Relaxed structures from a DFT study of SiH3F adsorbed on Si-terminated Mo3Si(110)

They can include metastable forms and reference structures, such as a clean host or a free molecule. Learned potentials proposed many of the starting structures, and made any amorphous part.

A slab (FH3Mo48Si25), relaxed in rev-vdW-DF2 with the first 32 atoms held:
77
Lattice="11.9807 0 0 -3.9936 11.2955 0 0 0 22.5" pbc="T T F"
Si 5.99 0 6
Si 9.984 1.412 6
Si 1.997 2.824 6
Si 5.99 4.236 6
Si -1.997 5.648 6
Si 1.997 7.06 6
Si 5.99 8.472 6
Si -1.997 9.884 6
Mo 0.499 0.706 6.865
Mo 3.494 0.706 6.865
Mo -0.499 3.53 6.865
Mo 8.486 3.53 6.865
Mo 4.493 6.354 6.865
Mo 7.488 6.354 6.865
Mo 0.499 9.178 6.865
Mo 3.494 9.178 6.865
Mo 7.987 0.706 7.729
Mo 5.99 2.118 7.729
Mo 3.994 3.53 7.729
Mo 1.997 4.942 7.729
Mo 0 6.354 7.729
Mo -1.997 7.766 7.729
Mo 7.987 9.178 7.729
Mo 5.99 10.589 7.729
Mo 1.498 2.118 8.594
Mo 10.483 2.118 8.594
Mo 6.489 4.942 8.594
Mo 9.485 4.942 8.594
Mo 2.496 7.766 8.594
Mo 5.491 7.766 8.594
Mo -1.498 10.589 8.594
Mo 1.498 10.589 8.594
Si 0 0.013 9.438
Si 3.994 1.399 9.437
Si 7.992 2.829 9.442
Si -0.008 4.23 9.426
Si 4.011 5.656 9.441
Si 7.968 7.052 9.441
Si 0.007 8.477 9.426
Si 3.987 9.876 9.443
Mo 9.4 0.644 10.31
Mo 6.573 0.766 10.321
Mo 5.466 3.428 10.322
Mo 2.563 3.618 10.313
Mo 1.439 6.267 10.318
Mo -1.441 6.441 10.318
Mo -2.565 9.089 10.313
Mo 6.512 9.28 10.322
Mo 1.995 0.706 11.149
Mo 0.018 2.139 11.143
Mo -0.023 10.566 11.141
Mo 9.985 3.546 11.16
Mo 7.991 4.951 11.168
Mo 5.989 6.354 11.173
Mo 3.987 7.756 11.169
Mo 1.992 9.16 11.16
Mo 4.426 2.033 12.075
Mo 0.454 4.877 12.101
Mo 3.546 4.992 12.119
Mo 8.431 7.715 12.117
Mo -0.457 7.829 12.102
Mo 7.548 10.676 12.078
Mo 7.585 2.202 12.263
Mo 4.395 10.509 12.262
Si 5.958 0.052 12.64
Si 10.007 1.356 12.63
Si 2.046 2.889 12.685
Si 5.947 4.159 12.696
Si -1.956 5.72 12.691
Si 1.952 6.987 12.692
Si 6.029 8.553 12.698
Si -2.05 9.818 12.683
H 7.428 2.294 14.068
H 4.462 10.401 14.075
Si 7.914 0.692 14.384
H 6.814 0.386 15.344
F 9.143 1.051 15.396

A slab (FH3Mo48Si25), relaxed in rev-vdW-DF2 with the first 32 atoms held:
77
Lattice="11.9807 0 0 -3.9936 11.2955 0 0 0 22.5" pbc="T T F"
Si 5.99 0 6
Si 9.984 1.412 6
Si 1.997 2.824 6
Si 5.99 4.236 6
Si -1.997 5.648 6
Si 1.997 7.06 6
Si 5.99 8.472 6
Si -1.997 9.884 6
Mo 0.499 0.706 6.865
Mo 3.494 0.706 6.865
Mo -0.499 3.53 6.865
Mo 8.486 3.53 6.865
Mo 4.493 6.354 6.865
Mo 7.488 6.354 6.865
Mo 0.499 9.178 6.865
Mo 3.494 9.178 6.865
Mo 7.987 0.706 7.729
Mo 5.99 2.118 7.729
Mo 3.994 3.53 7.729
Mo 1.997 4.942 7.729
Mo 0 6.354 7.729
Mo -1.997 7.766 7.729
Mo 7.987 9.178 7.729
Mo 5.99 10.589 7.729
Mo 1.498 2.118 8.594
Mo 10.483 2.118 8.594
Mo 6.489 4.942 8.594
Mo 9.485 4.942 8.594
Mo 2.496 7.766 8.594
Mo 5.491 7.766 8.594
Mo -1.498 10.589 8.594
Mo 1.498 10.589 8.594
Si 0.017 0.009 9.443
Si 3.98 1.402 9.435
Si 7.996 2.833 9.429
Si -0.007 4.231 9.443
Si 3.993 5.662 9.44
Si 7.981 7.047 9.434
Si 0.008 8.473 9.45
Si 3.985 9.878 9.428
Mo 9.429 0.624 10.318
Mo 6.55 0.794 10.317
Mo 5.426 3.443 10.313
Mo 2.534 3.626 10.319
Mo 1.416 6.281 10.329
Mo -1.428 6.426 10.312
Mo -2.523 9.078 10.318
Mo 6.553 9.269 10.313
Mo 7.968 4.925 11.144
Mo 4.007 7.785 11.143
Mo 1.998 0.705 11.165
Mo 0 2.119 11.169
Mo 9.982 3.526 11.165
Mo 5.984 6.355 11.151
Mo 1.998 9.193 11.163
Mo 0.009 10.601 11.163
Mo 4.453 2.063 12.111
Mo 7.536 2.188 12.096
Mo 3.542 5.019 12.094
Mo 8.409 7.69 12.065
Mo 4.45 10.532 12.105
Mo 7.536 10.649 12.112
Mo 0.416 4.839 12.17
Mo -0.399 7.848 12.279
Si -2.015 5.738 12.635
Si 6.036 0.069 12.692
Si 9.942 1.348 12.691
Si 2.058 2.881 12.683
Si 5.936 4.175 12.684
Si 2.015 7.023 12.66
Si 6.029 8.541 12.684
Si -2.045 9.812 12.681
H -0.609 8.234 14.024
F 0.332 5.019 14.47
Si -0.087 6.687 14.6
H -1.29 6.552 15.479
H 1.048 7.15 15.456
